Relaxed point defects in HgMgTe2 (R3m)

Each is one defect in a periodic cell, named by the atoms that it adds and removes. Nearby atoms may have rearranged, and its site needn't be the most stable one. Unless it was free, the lattice is the bulk crystal's, which may come from another functional.

One Hg vacancy (Hg15Mg16Te32), relaxed in r2SCAN+rVV10:
63
Lattice="9.1974 -5.3101 -7.4347 0 10.6202 -7.4347 18.3947 10.6202 -7.4347" pbc="T T T"
Te 20.685 11.942 -19.457
Te 18.411 10.629 -15.869
Te 22.928 10.599 -15.851
Te 20.643 14.556 -15.851
Hg 16.06 9.272 -15.086
Hg 13.705 5.555 -14.917
Hg 11.663 9.091 -14.917
Hg 22.989 13.273 -14.869
Hg 20.62 9.231 -14.787
Hg 18.304 13.242 -14.787
Hg 18.52 5.344 -14.75
Hg 13.888 13.367 -14.75
Te 9.213 5.319 -12.184
Te 15.976 9.224 -12.237
Te 16.085 1.345 -12.065
Te 13.797 5.264 -12.078
Te 23.034 5.264 -12.136
Te 11.457 9.317 -12.078
Te 9.207 13.258 -12.065
Te 16.076 17.316 -12.136
Te 11.442 1.337 -12.015
Te 6.879 9.241 -12.015
Te 20.636 9.32 -11.983
Te 18.39 13.212 -11.983
Te 18.416 5.405 -11.92
Te 13.889 13.246 -11.92
Mg 13.718 7.92 -11.255
Mg 22.919 7.886 -11.276
Mg 18.289 15.905 -11.276
Mg 7.007 4.046 -11.22
Mg 16.104 3.998 -11.202
Mg 20.739 4.008 -11.235
Mg 11.419 4.068 -11.222
Mg 9.232 7.855 -11.222
Mg 11.514 11.948 -11.202
Mg 13.84 15.957 -11.235
Mg 18.242 8.112 -11.134
Mg 16.146 11.742 -11.134
Te 9.306 -0.046 -8.471
Te 13.583 7.842 -8.472
Te 4.614 8.082 -8.471
Te 13.779 0.097 -8.409
Te 11.528 3.907 -8.398
Te 6.886 3.976 -8.407
Te 16.137 4.103 -8.388
Te 9.148 8.03 -8.398
Te 17.995 8.765 -8.36
Te 16.589 11.202 -8.36
Te 6.973 11.885 -8.409
Te 11.622 11.923 -8.388
Hg 16.053 6.844 -7.598
Hg 13.954 10.48 -7.598
Hg 9.191 2.619 -7.487
Hg 6.863 6.651 -7.487
Hg 11.282 6.514 -7.409
Hg 6.949 -0.764 -7.282
Hg 2.813 6.4 -7.282
Te 4.625 2.67 -4.59
Mg 6.918 1.304 -3.754
Mg 4.589 5.339 -3.754
Mg 9.179 5.299 -3.797
Mg 2.358 1.362 -3.627
Te 2.068 1.194 -0.878
